Relaxed crystal structures

KBiTeS (P21/c), relaxed in r2SCAN+rVV10:
{"group": "P2_1/c", "cell": {"a": 8.153, "b": 8.694, "c": 7.547, "beta": 106.21}, "sites": [["K", "4e", 0.5227, 0.137, 0.733], ["Bi", "4e", 1.0061, 0.115, 0.2746], ["Te", "4e", 0.2294, 0.1191, 0.9917], ["S", "4e", 0.1957, 0.6137, 0.9752]]}

CsBiTeS (P21/c), relaxed in r2SCAN+rVV10:
{"group": "P2_1/c", "cell": {"a": 8.817, "b": 8.822, "c": 7.667, "beta": 104.75}, "sites": [["Cs", "4e", 0.5298, 0.1537, 0.7363], ["Bi", "4e", 0.0097, 0.1111, 0.2773], ["Te", "4e", 0.2074, 0.116, 0.9826], ["S", "4e", 0.1789, 0.6075, 0.9726]]}

KBiTeS (P21/m), relaxed in r2SCAN+rVV10:
{"group": "P2_1/m", "cell": {"a": 7.499, "b": 4.332, "c": 8.082, "beta": 108.15}, "sites": [["K", "2e", 0.7057, 0.25, 0.4817], ["Bi", "2e", 0.265, 0.25, 0.9947], ["Te", "2e", 0.9941, 0.25, 0.2316], ["S", "2e", 0.4859, 0.75, 0.2014]]}

K5Bi5Te4S6 (P-1), relaxed in r2SCAN+rVV10:
{"group": "P-1", "cell": {"a": 7.406, "b": 11.367, "c": 9.067, "alpha": 110.67, "beta": 105.81, "gamma": 109.09}, "sites": [["K", "1b", 0, 0, 0.5], ["K", "2i", 0.6268, 0.1838, 0.4997], ["K", "2i", 0.1404, 0.3867, 0.4789], ["Bi", "1a", 0, 0, 0], ["Bi", "2i", 0.604, 0.1906, -0.0061], ["Bi", "2i", 0.1775, 0.3979, 0.0009], ["Te", "2i", 0.4002, 0.2994, 0.2398], ["Te", "2i", 0.5786, 0.6882, 0.2294], ["S", "2i", 0.9756, 0.4797, 0.2025], ["S", "2i", 0.1797, 0.8902, 0.2063], ["S", "2i", 0.7726, 0.0694, 0.2006]]}

KBiTeS (F-43m), relaxed in r2SCAN+rVV10:
{"group": "F-43m", "cell": {"a": 12.547}, "sites": [["K", "16e", 0.1382, 0.1382, 0.1382], ["Bi", "16e", 0.6189, 0.6189, 0.6189], ["Te", "16e", 0.8702, 0.8702, 0.8702], ["S", "16e", 0.3899, 0.3899, 0.3899]]}

NaBiTeS (F-43m), relaxed in r2SCAN+rVV10:
{"group": "F-43m", "cell": {"a": 12.057}, "sites": [["Na", "16e", 0.1417, 0.1417, 0.1417], ["Bi", "16e", 0.6208, 0.6208, 0.6208], ["Te", "16e", 0.8785, 0.8785, 0.8785], ["S", "16e", 0.3818, 0.3818, 0.3818]]}

SrLaBiTe (F-43m), relaxed in r2SCAN+rVV10:
{"group": "F-43m", "cell": {"a": 13.328}, "sites": [["Sr", "16e", 0.1264, 0.1264, 0.1264], ["La", "16e", 0.6217, 0.6217, 0.6217], ["Te", "16e", 0.8719, 0.8719, 0.8719], ["Bi", "16e", 0.3783, 0.3783, 0.3783]]}

NaBiTeS (P21/m), relaxed in r2SCAN+rVV10:
{"group": "P2_1/m", "cell": {"a": 7.368, "b": 4.243, "c": 7.427, "beta": 108.82}, "sites": [["Na", "2e", 0.6924, 0.25, 0.478], ["Bi", "2e", 0.2594, 0.25, 0.9954], ["Te", "2e", 0.0024, 0.25, 0.2606], ["S", "2e", 0.4916, 0.75, 0.2271]]}

NaBiTeS (P4/nmm), relaxed in r2SCAN+rVV10:
{"group": "P4/nmm", "origin": 2, "cell": {"a": 4.316, "c": 12.437}, "sites": [["Na", "2c", 0.25, 0.25, 0.606], ["Bi", "2c", 0.25, 0.25, 0.1785], ["Te", "2c", 0.25, 0.25, 0.8773], ["S", "2c", 0.25, 0.25, 0.3782]]}

NaBiTeS (P4/nmm), relaxed in r2SCAN+rVV10:
{"group": "P4/nmm", "origin": 2, "cell": {"a": 4.503, "c": 11.894}, "sites": [["Na", "2b", 0.75, 0.25, 0.5], ["Bi", "2c", 0.25, 0.25, 0.1688], ["Te", "2c", 0.25, 0.25, 0.8689], ["S", "2c", 0.25, 0.25, 0.3791]]}
